Relaxed point defects in Co7NiSi16 (Fm-3m)

Each is one defect in a periodic cell, named by the atoms that it adds and removes. Nearby atoms may have rearranged, and its site needn't be the most stable one. Unless it was free, the lattice is the bulk crystal's, which may come from another functional.

One interstitial Co atom (Co29Ni4Si64), relaxed in r2SCAN with the lattice free:
97
Lattice="0 0 -10.6467 10.6467 0 0 0 -10.6467 0" pbc="T T T"
Co 5.354 -5.303 -10.633
Ni 10.632 -5.301 -10.631
Ni 5.356 -0.025 -10.631
Co 10.634 -0.023 -10.633
Si 1.34 -9.316 -9.335
Si 3.981 -9.297 -9.32
Si 6.68 -9.295 -9.306
Si 9.325 -9.312 -9.324
Si 1.36 -6.676 -9.32
Si 4 -6.656 -9.335
Si 6.663 -6.66 -9.324
Si 9.307 -6.677 -9.306
Si 1.361 -3.977 -9.306
Si 3.996 -3.994 -9.324
Si 6.669 -3.988 -9.318
Si 9.302 -3.971 -9.301
Si 6.685 -1.355 -9.301
Si 1.344 -1.332 -9.324
Si 3.979 -1.349 -9.306
Si 9.319 -1.338 -9.318
Co 2.67 -10.628 -7.992
Co 7.994 -10.639 -7.992
Co 0.029 -7.986 -7.992
Co 5.312 -7.986 -7.992
Co 2.67 -5.345 -7.992
Co 7.994 -5.333 -7.992
Co 0.017 -2.663 -7.992
Co 5.324 -2.663 -7.992
Si 1.36 -9.297 -6.664
Si 6.663 -9.312 -6.661
Si 9.307 -9.295 -6.679
Si 3.981 -6.676 -6.664
Si 6.68 -6.677 -6.679
Si 9.325 -6.66 -6.661
Si 1.344 -3.994 -6.661
Si 3.979 -3.977 -6.679
Si 6.685 -3.971 -6.684
Si 9.319 -3.988 -6.667
Si 9.302 -1.355 -6.684
Si 1.361 -1.349 -6.679
Si 3.996 -1.332 -6.661
Si 6.669 -1.338 -6.667
Si 4 -9.316 -6.65
Si 1.34 -6.656 -6.65
Ni 5.356 -5.301 -5.354
Co 10.634 -5.303 -5.352
Co 5.354 -0.023 -5.352
Ni 10.632 -0.025 -5.354
Co 2.67 -7.986 -5.255
Co 7.994 -7.986 -5.311
Co 2.67 -2.663 -5.311
Co 7.994 -2.663 -5.322
Si 1.285 -9.371 -4.054
Si 4.065 -9.381 -4.064
Si 1.276 -6.591 -4.064
Si 4.055 -6.601 -4.054
Si 6.651 -9.316 -3.999
Si 9.322 -9.297 -3.98
Si 6.666 -6.676 -3.98
Si 9.337 -6.656 -3.999
Si 1.34 -4.006 -3.999
Si 3.981 -3.991 -3.98
Si 6.68 -3.977 -3.978
Si 9.325 -3.994 -3.995
Si 1.36 -1.335 -3.98
Si 4 -1.32 -3.999
Si 6.663 -1.332 -3.995
Si 9.307 -1.349 -3.978
Co 2.67 -10.572 -2.669
Co 7.994 -10.628 -2.669
Co 0.085 -7.986 -2.669
Co 2.67 -7.986 -2.669
Co 5.256 -7.986 -2.669
Co 2.67 -5.4 -2.669
Co 7.994 -5.345 -2.669
Co 0.029 -2.663 -2.669
Co 5.312 -2.663 -2.669
Si 6.666 -9.297 -1.359
Si 9.322 -6.676 -1.359
Si 1.36 -3.991 -1.359
Si 9.307 -3.977 -1.36
Si 3.981 -1.335 -1.359
Si 6.68 -1.349 -1.36
Si 1.276 -9.381 -1.274
Si 4.055 -9.371 -1.284
Si 9.337 -9.316 -1.339
Si 6.651 -6.656 -1.339
Si 1.285 -6.601 -1.284
Si 4.065 -6.591 -1.274
Si 4 -4.006 -1.339
Si 6.663 -3.994 -1.343
Si 1.34 -1.32 -1.339
Si 9.325 -1.332 -1.343
Co 2.67 -7.986 -0.083
Co 7.994 -7.986 -0.027
Co 2.67 -2.663 -0.027
Co 7.994 -2.663 -0.016
